Relaxed surfaces of TaAl3Ru4 (Im-3m)

Miller indices refer to the conventional cell with roughly a = 6.0 Å. A slab's termination, or an adsorbate's site, needn't be the most stable one. Unless it was free, the lattice is the bulk crystal's, which may come from another functional.

A (110) slab (9 Al, 12 Ru and 3 Ta atoms), relaxed in r2SCAN with the first 8 atoms held:
24
Lattice="5.2466 0 0 -1.7489 4.9465 0 0 0 25.6095" pbc="T T F"
Ta 0 0 11.734
Ru 2.623 0 11.734
Ru -0.874 2.473 11.734
Al 1.749 2.473 11.734
Ru 0.874 1.237 13.876
Al 3.498 1.237 13.876
Al 0 3.71 13.876
Ru 2.623 3.71 13.876
Al 0 0 7.401
Ru 2.623 0 7.501
Ru -0.874 2.473 7.501
Ta 1.749 2.473 7.485
Ru 0.874 1.236 9.57
Al 3.499 1.236 9.613
Al -0.001 3.71 9.613
Ru 2.623 3.71 9.57
Al 0 0 16.019
Ru 2.623 0 15.986
Ru -0.874 2.473 15.986
Ta 1.749 2.473 16.095
Ru 0.856 1.21 18.128
Al 3.484 1.246 18.107
Al 0.014 3.7 18.107
Ru 2.642 3.736 18.128

A (211) slab (15 Al, 20 Ru and 5 Ta atoms), relaxed in r2SCAN with the first 16 atoms held:
40
Lattice="5.2466 0 0 0 8.5676 0 0 0 26.0296" pbc="T T F"
Ru 0.874 2.142 11.16
Al 3.498 2.142 11.16
Ru 0.874 6.426 11.16
Al 3.498 6.426 11.16
Ta 1.749 0 12.397
Ru 4.372 0 12.397
Al 1.749 4.284 12.397
Ru 4.372 4.284 12.397
Al 0 2.142 13.633
Ru 2.623 2.142 13.633
Al 0 6.426 13.633
Ru 2.623 6.426 13.633
Ru 0.874 0 14.87
Al 3.498 0 14.87
Ru 0.874 4.284 14.87
Ta 3.498 4.284 14.87
Ta 3.378 0 7.531
Ru 0.787 4.284 7.55
Ru 0.862 0 7.584
Al 3.436 4.284 7.575
Ru 4.372 2.095 8.602
Ru 4.372 6.473 8.602
Al 1.747 2.166 8.681
Al 1.747 6.402 8.681
Ru 2.643 0 9.905
Ta 0.017 4.284 9.91
Al 0.003 0 9.965
Ru 2.64 4.284 9.955
Al 1.741 2.145 16.081
Ru 4.37 2.138 16.061
Al 1.741 6.422 16.081
Ru 4.37 6.429 16.061
Ru 2.628 0 17.337
Al 5.219 4.284 17.311
Ta 0.017 0 17.394
Ru 2.599 4.284 17.362
Al 3.49 2.143 18.422
Al 3.49 6.424 18.422
Ru 0.852 2.139 18.467
Ru 0.852 6.428 18.467

A (321) slab (21 Al, 28 Ru and 7 Ta atoms), relaxed in r2SCAN with the first 20 atoms held:
56
Lattice="5.2466 0 0 -1.7489 13.0872 0 0 0 26.2339" pbc="T T F"
Ta 0 2.804 11.498
Ru 2.623 2.804 11.498
Ru -0.874 9.348 11.498
Al 1.749 9.348 11.498
Ru 0.874 0.467 12.307
Al 3.498 0.467 12.307
Al 0 7.011 12.307
Ru 2.623 7.011 12.307
Ru 0.874 4.674 13.117
Al 3.498 4.674 13.117
Ta 0 11.218 13.117
Ru 2.623 11.218 13.117
Al 1.749 2.337 13.926
Ru 4.372 2.337 13.926
Ru 0.874 8.881 13.926
Al 3.498 8.881 13.926
Al 0 0 14.736
Ru 2.623 0 14.736
Ru -0.874 6.544 14.736
Ta 1.749 6.544 14.736
Al 0.042 1.333 7.597
Ru 2.677 1.323 7.593
Ru -0.883 12.097 8.347
Ta 1.716 12.186 8.309
Al 0.002 5.565 8.397
Ru 2.643 5.569 8.367
Ru 0.888 3.255 9.048
Al 3.523 3.258 9.1
Al -0.005 9.775 9.074
Ru 2.615 9.822 9.1
Ta 3.493 7.452 9.813
Al 1.745 0.921 9.925
Ru 4.374 0.902 9.918
Ru 0.887 7.49 9.856
Al 1.748 5.132 10.708
Ru 4.368 5.139 10.728
Ru 0.872 11.669 10.691
Al 3.491 11.667 10.72
Al 0.002 4.212 15.544
Ru 2.621 4.197 15.509
Al 1.752 10.765 15.506
Ru -0.887 10.747 15.561
Ru 0.862 1.847 16.298
Ta 3.489 1.897 16.385
Al 0.014 8.382 16.361
Ru 2.629 8.447 16.443
Ru 0.918 6.056 17.135
Al 3.52 6.07 17.104
Al 0.011 12.638 17.161
Ru 2.634 12.557 17.24
Ru 0.895 10.306 17.841
Al 1.726 3.708 17.895
Ru 4.373 3.752 17.909
Ta 3.609 10.299 17.892
Al 0.014 1.436 18.656
Ru 2.64 1.415 18.677

A (310) slab (18 Al, 24 Ru and 6 Ta atoms), relaxed in r2SCAN with the first 16 atoms held:
48
Lattice="6.0582 0 0 -3.0291 9.5789 0 0 0 25.4368" pbc="T T F"
Ru 1.515 1.916 11.282
Ru 4.544 1.916 11.282
Al 0 6.705 11.282
Al 3.029 6.705 11.282
Al 0 0 12.239
Ta 3.029 0 12.239
Ru -1.515 4.789 12.239
Ru 1.515 4.789 12.239
Al 0 2.874 13.197
Al 3.029 2.874 13.197
Ru -1.515 7.663 13.197
Ru 1.515 7.663 13.197
Ru 1.515 0.958 14.155
Ru 4.544 0.958 14.155
Al 0 5.747 14.155
Ta 3.029 5.747 14.155
Ru 1.565 0.038 7.62
Ru 4.493 0.038 7.62
Al 0 4.642 7.613
Al 3.029 4.599 7.707
Ta 3.029 7.843 8.32
Ru 1.485 2.783 8.412
Ru 4.573 2.783 8.412
Al 0 7.703 8.425
Ru -1.518 5.798 9.282
Ru 1.518 5.798 9.282
Al 0 0.938 9.439
Al 3.029 0.954 9.463
Ta 0 3.817 10.275
Al 3.029 3.822 10.322
Ru -1.527 8.589 10.332
Ru 1.527 8.589 10.332
Ru 1.509 3.853 15.082
Ru 4.549 3.853 15.082
Al 0 8.625 15.091
Al 3.029 8.625 15.102
Al 3.029 1.924 15.978
Ta 0 1.977 16.1
Ru -1.503 6.68 16.178
Ru 1.503 6.68 16.178
Ru 1.525 0.016 17.043
Ru 4.533 0.016 17.043
Al 0 4.721 17.013
Al 3.029 4.73 16.96
Ru 1.556 2.798 17.832
Ru 4.502 2.798 17.832
Al 3.029 7.795 17.84
Ta 0 7.851 17.845
